Relaxed structures: P4/nmm SmSF(001) on Fd-3m Si(100)

1 cell of SmSF(001) on 1 of Si(100), with [010] along [011]; the film is strained by −0.7% and −0.7% in the plane and +0.8% along its normal. The learned potential PET-MAD placed the film on the substrate, for up to three pairs of terminations. DFT then relaxed up to 6 Å on each side of the interface, with the rest of the substrate held and the rest of the film rigid, and the same atoms of each slab alone.

The interface (6 F, 2 H, 6 S, 17 Si and 6 Sm atoms), relaxed in r2SCAN+rVV10:
37
Lattice="3.8403 0 0 0 3.8403 0 0 0 57.6" pbc="T T F"
H 1.923 1.659 7.13
H 1.915 3.691 8.28
Si 1.92 2.223 8.504
Si 3.839 1.895 9.795
Si 0 3.818 11.152
Si 1.92 0.002 12.508
Si 1.92 1.92 13.862
Si 0 1.92 15.22
Si 0 0 16.578
Si 1.92 0 17.935
Si 1.92 1.92 19.293
Si 0 1.92 20.651
Si 0 0 22.009
Si 1.92 0 23.366
Si 1.92 1.92 24.724
Si 0.002 1.916 26.088
Si 3.829 3.837 27.453
Si 1.905 3.809 28.833
Si 2.431 1.886 30.124
S 1.299 2.725 31.998
Sm 3.224 0.881 32.904
F 1.327 0.808 34.452
F 3.257 2.742 34.47
Sm 1.33 2.739 36.027
S 3.25 0.819 36.896
S 1.33 2.738 38.925
Sm 3.25 0.818 39.796
F 1.33 0.818 41.365
F 3.25 2.739 41.364
Sm 1.33 2.739 42.933
S 3.25 0.819 43.804
S 1.33 2.738 45.833
Sm 3.249 0.818 46.645
F 1.333 0.819 48.179
F 3.253 2.741 48.179
Sm 1.331 2.739 49.693
S 3.251 0.822 50.632

The strained slab of P4/nmm SmSF(001) alone (6 F, 6 S and 6 Sm atoms), relaxed in r2SCAN+rVV10:
18
Lattice="3.8403 0 0 0 3.8403 0 0 0 32" pbc="T T F"
S 1.346 2.727 6.587
Sm 3.266 0.808 7.548
F 1.346 0.805 9.107
F 3.266 2.728 9.107
Sm 1.346 2.726 10.666
S 3.266 0.806 11.533
S 1.345 2.724 13.562
Sm 3.266 0.804 14.432
F 1.345 0.805 16.001
F 3.265 2.725 16.001
Sm 1.345 2.725 17.57
S 3.266 0.806 18.441
S 1.345 2.724 20.47
Sm 3.264 0.804 21.282
F 1.349 0.805 22.816
F 3.269 2.728 22.815
Sm 1.347 2.725 24.33
S 3.267 0.809 25.269
